Relaxed structures from a DFT study of the etch step (*Si)3Si(CH3) + HF(g) → (*Si)2SiF(CH3) + *SiH (HF breaking the Si-Si back bond) on Si(111), with one CH3 on each top Si atom

They can include metastable forms, forms that only their symmetry keeps from distorting, and reference structures, such as a clean host or a free molecule. Many lattices were held, and may come from another functional. Learned potentials proposed many of the starting structures, and made any amorphous part.

A slab (9 C, 1 F, 37 H and 54 Si atoms), relaxed in r2SCAN+rVV10 with the first 27 atoms held:
101
Lattice="11.531 0 0 -5.7655 9.9861 0 0 0 27.5" pbc="T T F"
H 1.919 1.111 6
H 5.762 1.111 6
H 9.606 1.111 6
H -0.003 4.44 6
H 3.841 4.44 6
H 7.684 4.44 6
H -1.925 7.769 6
H 1.919 7.769 6
H 5.762 7.769 6
Si 1.922 1.11 7.495
Si 5.765 1.11 7.495
Si 9.609 1.11 7.495
Si 0 4.438 7.495
Si 3.844 4.438 7.495
Si 7.687 4.438 7.495
Si -1.922 7.767 7.495
Si 1.922 7.767 7.495
Si 5.766 7.767 7.495
Si 0 0 8.28
Si 3.844 0 8.28
Si 7.687 0 8.28
Si -1.922 3.329 8.28
Si 1.922 3.329 8.28
Si 5.766 3.329 8.28
Si -3.844 6.657 8.28
Si 0 6.657 8.28
Si 3.844 6.657 8.28
Si -0.001 0.001 10.626
Si 3.843 -0.001 10.627
Si 7.686 0.001 10.628
Si -1.923 3.329 10.628
Si 1.921 3.329 10.628
Si 5.765 3.329 10.628
Si -3.842 6.658 10.627
Si -0.001 6.659 10.628
Si 3.844 6.659 10.628
Si -0.001 2.219 11.412
Si 3.843 2.218 11.41
Si 7.687 2.219 11.413
Si -1.921 5.547 11.412
Si 1.922 5.549 11.409
Si 5.767 5.549 11.408
Si -3.844 8.876 11.41
Si 0 8.879 11.414
Si 3.843 8.878 11.411
Si -0.003 2.218 13.76
Si 3.841 2.214 13.757
Si 7.685 2.218 13.762
Si -1.922 5.548 13.761
Si 1.914 5.553 13.758
Si 5.773 5.554 13.756
Si -3.843 8.877 13.757
Si -0.003 8.879 13.763
Si 3.842 8.878 13.76
Si 3.844 4.443 14.518
Si 5.765 7.771 14.549
Si 1.918 1.108 14.551
Si 5.764 1.111 14.558
Si 9.607 1.109 14.553
Si -0.001 4.435 14.552
Si 7.689 4.437 14.552
Si -1.923 7.766 14.552
Si 1.921 7.77 14.552
C 3.861 4.424 16.431
C 1.916 1.092 16.455
C 5.764 1.116 16.465
C 9.608 1.109 16.458
C 0.007 4.438 16.458
C 7.697 4.441 16.457
C -1.922 7.768 16.456
C 1.922 7.769 16.458
C 5.764 7.765 16.454
H 2.523 0.27 16.843
H 0.901 0.97 16.844
H 10.027 2.04 16.85
H 4.51 3.604 16.757
H 8.303 3.62 16.847
H 2.844 4.267 16.805
H 0.429 5.368 16.849
H 4.246 5.362 16.839
H 8.11 5.376 16.845
H -1.315 6.948 16.849
H 6.361 6.937 16.845
H -2.935 7.652 16.85
H 4.749 7.663 16.845
H -1.516 8.704 16.848
H 6.345 0.278 16.858
H 10.205 0.282 16.85
H 4.751 1.036 16.867
H 8.593 1.006 16.851
H 2.317 2.019 16.868
H 6.209 2.036 16.856
H 0.599 3.608 16.851
H -1.007 4.34 16.855
H 6.687 4.33 16.859
H 2.522 6.944 16.851
H 0.908 7.661 16.851
H 2.337 8.701 16.851
H 6.183 8.694 16.85
H 3.715 3.514 18.466
F 3.615 2.981 19.219

A slab (9 C, 1 F, 37 H and 54 Si atoms), relaxed in r2SCAN+rVV10 with the first 27 atoms held:
101
Lattice="11.531 0 0 -5.7655 9.9861 0 0 0 27.5" pbc="T T F"
H 1.919 1.111 6
H 5.762 1.111 6
H 9.606 1.111 6
H -0.003 4.44 6
H 3.841 4.44 6
H 7.684 4.44 6
H -1.925 7.769 6
H 1.919 7.769 6
H 5.762 7.769 6
Si 1.922 1.11 7.495
Si 5.765 1.11 7.495
Si 9.609 1.11 7.495
Si 0 4.438 7.495
Si 3.844 4.438 7.495
Si 7.687 4.438 7.495
Si -1.922 7.767 7.495
Si 1.922 7.767 7.495
Si 5.766 7.767 7.495
Si 0 0 8.28
Si 3.844 0 8.28
Si 7.687 0 8.28
Si -1.922 3.329 8.28
Si 1.922 3.329 8.28
Si 5.766 3.329 8.28
Si -3.844 6.657 8.28
Si 0 6.657 8.28
Si 3.844 6.657 8.28
Si 0 0.001 10.626
Si 3.842 0.002 10.627
Si 7.687 0 10.627
Si -1.922 3.329 10.627
Si 1.92 3.331 10.626
Si 5.765 3.33 10.628
Si -3.844 6.659 10.628
Si -0.002 6.655 10.626
Si 3.844 6.658 10.627
Si 0.001 2.219 11.413
Si 3.842 2.222 11.409
Si 7.688 2.219 11.409
Si -1.924 5.546 11.413
Si 1.922 5.549 11.411
Si 5.766 5.549 11.413
Si -3.844 8.878 11.413
Si -0.002 8.875 11.406
Si 3.845 8.877 11.411
Si 0.004 2.221 13.763
Si 3.841 2.224 13.756
Si 7.696 2.223 13.757
Si -1.924 5.546 13.762
Si 1.922 5.546 13.758
Si 5.764 5.55 13.761
Si -3.844 8.879 13.762
Si 0 8.867 13.752
Si 3.846 8.877 13.76
Si 5.77 1.105 14.514
Si -1.924 7.766 14.549
Si 1.925 7.766 14.547
Si 1.925 1.111 14.558
Si 9.614 1.109 14.551
Si 0 4.44 14.552
Si 3.843 4.441 14.553
Si 7.684 4.439 14.555
Si 5.767 7.768 14.553
C 5.735 1.11 16.426
C 1.93 1.113 16.465
C 9.612 1.114 16.457
C 0.001 4.44 16.457
C 7.675 4.432 16.461
C 3.829 4.466 16.457
C -1.924 7.759 16.454
C 1.916 7.777 16.452
C 5.766 7.772 16.459
H 4.699 0.953 16.748
H 6.358 0.318 16.848
H 8.598 1.004 16.849
H 10.023 2.048 16.848
H 6.097 2.077 16.791
H 0.607 3.618 16.847
H 2.813 4.355 16.845
H 4.229 5.41 16.835
H -1.317 6.937 16.842
H -2.938 7.641 16.845
H 0.9 7.672 16.839
H 2.329 8.713 16.839
H 6.184 8.704 16.849
H 2.509 0.273 16.859
H 10.214 0.291 16.852
H 0.914 1.026 16.858
H 2.364 2.034 16.865
H 8.265 3.601 16.856
H 4.432 3.661 16.882
H -1.012 4.327 16.851
H 6.658 4.339 16.851
H 0.412 5.373 16.85
H 8.099 5.359 16.857
H 6.362 6.945 16.854
H 2.514 6.956 16.854
H 4.751 7.67 16.85
H -1.518 8.691 16.855
H 5.036 1.762 18.414
F 4.649 2.141 19.169

A slab (9 C, 1 F, 37 H and 54 Si atoms), relaxed in r2SCAN+rVV10 with the first 27 atoms held:
101
Lattice="11.531 0 0 -5.7655 9.9861 0 0 0 27.5" pbc="T T F"
H 1.919 1.111 6
H 5.762 1.111 6
H 9.606 1.111 6
H -0.003 4.44 6
H 3.841 4.44 6
H 7.684 4.44 6
H -1.925 7.769 6
H 1.919 7.769 6
H 5.762 7.769 6
Si 1.922 1.11 7.495
Si 5.765 1.11 7.495
Si 9.609 1.11 7.495
Si 0 4.438 7.495
Si 3.844 4.438 7.495
Si 7.687 4.438 7.495
Si -1.922 7.767 7.495
Si 1.922 7.767 7.495
Si 5.766 7.767 7.495
Si 0 0 8.28
Si 3.844 0 8.28
Si 7.687 0 8.28
Si -1.922 3.329 8.28
Si 1.922 3.329 8.28
Si 5.766 3.329 8.28
Si -3.844 6.657 8.28
Si 0 6.657 8.28
Si 3.844 6.657 8.28
Si 0 0.001 10.626
Si 3.845 0 10.627
Si 7.686 0.001 10.627
Si -1.922 3.328 10.628
Si 1.922 3.328 10.628
Si 5.764 3.326 10.626
Si 0.001 6.657 10.628
Si 3.843 6.657 10.627
Si 7.688 6.655 10.627
Si 0.001 2.219 11.412
Si 3.843 2.218 11.413
Si 7.687 2.219 11.413
Si -1.921 5.547 11.412
Si 1.923 5.547 11.413
Si 5.765 5.544 11.408
Si -3.842 8.876 11.406
Si 0.001 8.876 11.413
Si 3.843 8.877 11.407
Si 0.001 2.218 13.761
Si 3.846 2.217 13.762
Si 7.686 2.218 13.762
Si -1.921 5.544 13.761
Si 1.924 5.544 13.762
Si 5.766 5.54 13.756
Si -3.834 8.88 13.754
Si 0.003 8.875 13.762
Si 3.837 8.88 13.755
Si -1.918 7.763 14.55
Si 5.769 7.768 14.513
Si 1.923 1.109 14.551
Si 5.767 1.106 14.554
Si 9.61 1.11 14.551
Si 0.001 4.436 14.552
Si 3.844 4.435 14.556
Si 7.689 4.437 14.554
Si 1.924 7.762 14.554
C 5.764 7.75 16.427
C 1.921 1.094 16.456
C 5.769 1.105 16.459
C 9.609 1.107 16.456
C 0.001 4.432 16.457
C 3.841 4.423 16.46
C 7.687 4.439 16.46
C -1.915 7.763 16.455
C 1.929 7.761 16.46
H 2.529 0.271 16.842
H 6.372 0.282 16.85
H 0.907 0.975 16.846
H 8.595 0.993 16.848
H 10.017 2.042 16.848
H 0.599 3.605 16.849
H -1.014 4.328 16.849
H 2.827 4.297 16.848
H -1.308 6.941 16.844
H 6.382 6.914 16.772
H 4.733 7.621 16.775
H -1.503 8.697 16.846
H 6.163 8.68 16.839
H 10.215 0.288 16.851
H 4.756 0.995 16.852
H 2.327 2.026 16.858
H 6.18 2.039 16.852
H 4.452 3.605 16.851
H 8.276 3.607 16.853
H 6.672 4.345 16.856
H 0.419 5.362 16.851
H 4.237 5.354 16.873
H 8.116 5.365 16.854
H 2.525 6.934 16.856
H -2.926 7.649 16.855
H 0.915 7.657 16.853
H 2.344 8.693 16.852
H 5.451 6.997 18.442
F 5.25 6.549 19.231

A slab (9 C, 1 F, 37 H and 54 Si atoms), relaxed in r2SCAN+rVV10 with the first 27 atoms held:
101
Lattice="11.531 0 0 -5.7655 9.9861 0 0 0 27.5" pbc="T T F"
H 1.919 1.111 6
H 5.762 1.111 6
H 9.606 1.111 6
H -0.003 4.44 6
H 3.841 4.44 6
H 7.684 4.44 6
H -1.925 7.769 6
H 1.919 7.769 6
H 5.762 7.769 6
Si 1.922 1.11 7.495
Si 5.765 1.11 7.495
Si 9.609 1.11 7.495
Si 0 4.438 7.495
Si 3.844 4.438 7.495
Si 7.687 4.438 7.495
Si -1.922 7.767 7.495
Si 1.922 7.767 7.495
Si 5.766 7.767 7.495
Si 0 0 8.28
Si 3.844 0 8.28
Si 7.687 0 8.28
Si -1.922 3.329 8.28
Si 1.922 3.329 8.28
Si 5.766 3.329 8.28
Si -3.844 6.657 8.28
Si 0 6.657 8.28
Si 3.844 6.657 8.28
Si 3.837 0.037 10.647
Si 7.703 0 10.63
Si -1.914 3.315 10.629
Si 1.929 3.335 10.631
Si 5.776 3.323 10.647
Si 3.843 6.647 10.629
Si 7.652 6.644 10.649
Si -0.063 6.695 10.569
Si -5.752 9.978 10.623
Si 1.844 5.594 11.267
Si 0.017 2.208 11.407
Si 7.699 2.213 11.444
Si -1.93 5.541 11.377
Si -3.834 8.871 11.422
Si 0 8.889 11.381
Si 3.862 8.865 11.404
Si 3.859 2.257 11.498
Si 5.74 5.515 11.501
H 3.147 4.847 13.601
Si 1.843 5.591 13.562
Si -1.836 5.525 13.706
Si 0.064 8.813 13.712
Si 3.906 8.838 13.75
Si 0.062 2.18 13.753
Si 7.744 2.191 13.806
Si -3.799 8.851 13.773
Si 3.938 2.166 13.887
Si 5.845 5.493 13.893
Si 0.071 4.4 14.507
Si -1.865 7.732 14.523
Si 1.988 7.722 14.511
Si 5.857 0.987 14.583
Si 1.973 1.079 14.593
Si 9.675 1.066 14.551
Si 7.839 4.427 14.582
Si 5.82 7.74 14.592
Si 4.349 4.137 15.144
F 3.047 4.847 15.859
C 0.175 4.406 16.4
C -1.906 7.732 16.423
C 2.006 7.667 16.41
C 5.878 0.706 16.476
C 9.656 1.031 16.453
C 1.921 1.114 16.497
C 8.144 4.527 16.469
C 5.801 7.76 16.494
H 1.082 3.888 16.713
H -2.438 5.031 16.65
H 0.384 9.658 16.684
H 10.324 0.259 16.839
H 8.652 0.811 16.821
H 6.069 3.244 16.813
C 5.105 3.734 16.822
H 0.232 5.422 16.797
H 2.635 6.846 16.753
H -1.149 7.069 16.847
H -2.881 7.396 16.783
H 1.004 7.512 16.819
H 2.395 8.603 16.819
H -1.728 8.735 16.816
H 2.516 0.304 16.926
H 4.892 0.891 16.909
H 0.899 1.019 16.871
H 9.967 1.99 16.874
H 2.32 2.062 16.868
H 8.199 3.537 16.929
H -0.683 3.906 16.851
H 6.497 7.017 16.889
H 4.804 7.521 16.875
H 6.099 8.732 16.892
H 6.588 1.347 16.998
H 7.368 5.087 16.988
H 4.399 3.11 17.378
H 5.198 4.679 17.367

A slab (9 C, 1 F, 37 H and 54 Si atoms), relaxed in r2SCAN+rVV10 with the first 27 atoms held:
101
Lattice="11.531 0 0 -5.7655 9.9861 0 0 0 27.5" pbc="T T F"
H 1.919 1.111 6
H 5.762 1.111 6
H 9.606 1.111 6
H -0.003 4.44 6
H 3.841 4.44 6
H 7.684 4.44 6
H -1.925 7.769 6
H 1.919 7.769 6
H 5.762 7.769 6
Si 1.922 1.11 7.495
Si 5.765 1.11 7.495
Si 9.609 1.11 7.495
Si 0 4.438 7.495
Si 3.844 4.438 7.495
Si 7.687 4.438 7.495
Si -1.922 7.767 7.495
Si 1.922 7.767 7.495
Si 5.766 7.767 7.495
Si 0 0 8.28
Si 3.844 0 8.28
Si 7.687 0 8.28
Si -1.922 3.329 8.28
Si 1.922 3.329 8.28
Si 5.766 3.329 8.28
Si -3.844 6.657 8.28
Si 0 6.657 8.28
Si 3.844 6.657 8.28
Si 3.849 0.04 10.649
Si 11.513 0.002 10.628
Si 1.911 3.323 10.648
Si 5.758 3.337 10.629
Si 9.601 3.316 10.63
Si 0.035 6.645 10.648
Si 3.845 6.649 10.63
Si -3.778 6.697 10.569
Si 1.907 9.98 10.624
Si 5.847 5.595 11.266
Si -0.012 2.213 11.444
Si 7.669 2.21 11.405
Si -1.911 5.543 11.38
Si -3.845 8.891 11.378
Si -0.011 8.872 11.421
Si 3.825 8.869 11.407
Si 3.831 2.261 11.503
Si 1.948 5.517 11.497
H 4.55 4.83 13.592
Si 5.843 5.592 13.561
Si -2.007 5.526 13.711
Si -3.906 8.814 13.708
Si -0.052 2.185 13.808
Si 7.626 2.184 13.75
Si 3.779 8.843 13.753
Si -0.045 8.851 13.772
Si 3.758 2.178 13.896
Si 1.833 5.494 13.886
Si 7.619 4.403 14.509
Si -1.979 7.736 14.524
Si 5.696 7.723 14.508
Si 1.838 0.985 14.584
Si 5.718 1.076 14.592
Si 9.541 1.073 14.554
Si -0.148 4.422 14.581
Si 1.87 7.739 14.592
Si 3.335 4.155 15.146
F 4.604 4.93 15.852
C 7.571 4.411 16.409
C 5.652 7.622 16.401
C -1.96 7.767 16.424
C 1.774 0.675 16.473
C 5.744 1.082 16.494
C 9.52 1.091 16.458
C -0.399 4.539 16.473
C 1.916 7.766 16.495
H -1.433 4.81 16.684
H 4.716 7.161 16.715
H -4.004 9.587 16.655
H 8.508 0.937 16.839
H 9.873 2.051 16.841
H 1.708 3.115 16.821
H 8.188 3.603 16.81
C 2.612 3.708 16.827
H 6.546 4.275 16.758
H 7.942 5.353 16.82
H 6.462 6.999 16.788
H -1.199 7.091 16.816
H -2.923 7.468 16.843
H -1.737 8.773 16.788
H 6.428 0.332 16.896
H 10.159 0.307 16.869
H 4.748 0.86 16.884
H 0.875 1.101 16.925
H 6.041 2.063 16.875
H 0.247 5.305 16.907
H 2.54 6.95 16.87
H 0.915 7.648 16.916
H 5.723 8.609 16.859
H 2.335 8.702 16.874
H 2.635 1.088 16.995
H -0.189 3.604 16.992
H 3.388 3.161 17.373
H 2.421 4.634 17.378

A slab (9 C, 1 F, 37 H and 54 Si atoms), relaxed in r2SCAN+rVV10 with the first 27 atoms held:
101
Lattice="11.531 0 0 -5.7655 9.9861 0 0 0 27.5" pbc="T T F"
H 1.919 1.111 6
H 5.762 1.111 6
H 9.606 1.111 6
H -0.003 4.44 6
H 3.841 4.44 6
H 7.684 4.44 6
H -1.925 7.769 6
H 1.919 7.769 6
H 5.762 7.769 6
Si 1.922 1.11 7.495
Si 5.765 1.11 7.495
Si 9.609 1.11 7.495
Si 0 4.438 7.495
Si 3.844 4.438 7.495
Si 7.687 4.438 7.495
Si -1.922 7.767 7.495
Si 1.922 7.767 7.495
Si 5.766 7.767 7.495
Si 0 0 8.28
Si 3.844 0 8.28
Si 7.687 0 8.28
Si -1.922 3.329 8.28
Si 1.922 3.329 8.28
Si 5.766 3.329 8.28
Si -3.844 6.657 8.28
Si 0 6.657 8.28
Si 3.844 6.657 8.28
Si -0.009 0.015 10.63
Si 7.694 0.013 10.629
Si -1.923 3.345 10.624
Si 1.93 3.334 10.629
Si 5.754 3.329 10.63
Si 0.029 6.634 10.649
Si 7.656 6.632 10.648
Si 3.844 6.67 10.648
Si -1.926 9.909 10.569
Si 3.84 2.125 11.267
Si 0 2.241 11.405
Si 7.688 2.238 11.407
Si -1.923 5.559 11.421
Si -3.857 8.867 11.38
Si 0.009 8.871 11.377
Si 3.843 8.89 11.444
Si 1.964 5.542 11.501
Si 5.724 5.538 11.499
Si 3.846 2.129 13.562
H 3.841 3.63 13.594
Si 0 2.29 13.75
Si -3.82 8.962 13.712
Si -0.024 8.959 13.707
Si 7.692 2.29 13.752
Si -1.923 5.598 13.772
Si 3.839 8.936 13.808
Si 1.929 5.641 13.893
Si 5.765 5.651 13.888
Si 1.927 1.188 14.51
Si 5.764 1.188 14.507
Si -1.92 7.83 14.523
Si 9.614 1.185 14.553
Si -0.004 4.496 14.59
Si 7.691 4.495 14.594
Si 1.857 7.9 14.582
Si 5.826 7.903 14.582
Si 3.852 5.022 15.145
F 3.887 3.536 15.855
C 1.962 1.224 16.41
C 5.706 1.278 16.399
C -1.897 7.797 16.423
C 9.652 1.198 16.457
C 7.694 4.439 16.497
C -0.003 4.476 16.492
C 1.625 8.117 16.47
C 6.055 8.063 16.474
H 5.74 2.322 16.711
H 0.704 8.669 16.654
H -4.72 8.82 16.684
H 2.598 0.434 16.817
H 10.315 0.417 16.835
H 4.78 0.855 16.794
H 0.957 1.088 16.814
H 2.354 2.18 16.759
H 10.022 2.154 16.833
C 3.828 5.875 16.825
H 3.768 6.955 16.819
H -1.128 7.111 16.783
H -2.858 7.465 16.819
H -1.685 8.783 16.843
H 6.548 0.754 16.853
H 8.658 1.03 16.878
H 8.293 3.608 16.874
H 0.695 3.726 16.873
H -0.994 4.264 16.9
H 6.676 4.309 16.874
H 0.31 5.449 16.878
H 8.095 5.365 16.918
H 6.393 7.119 16.909
H 2.448 8.681 16.918
H 1.552 7.166 16.996
H 5.142 8.353 16.994
H 2.967 5.478 17.374
H 4.726 5.577 17.374
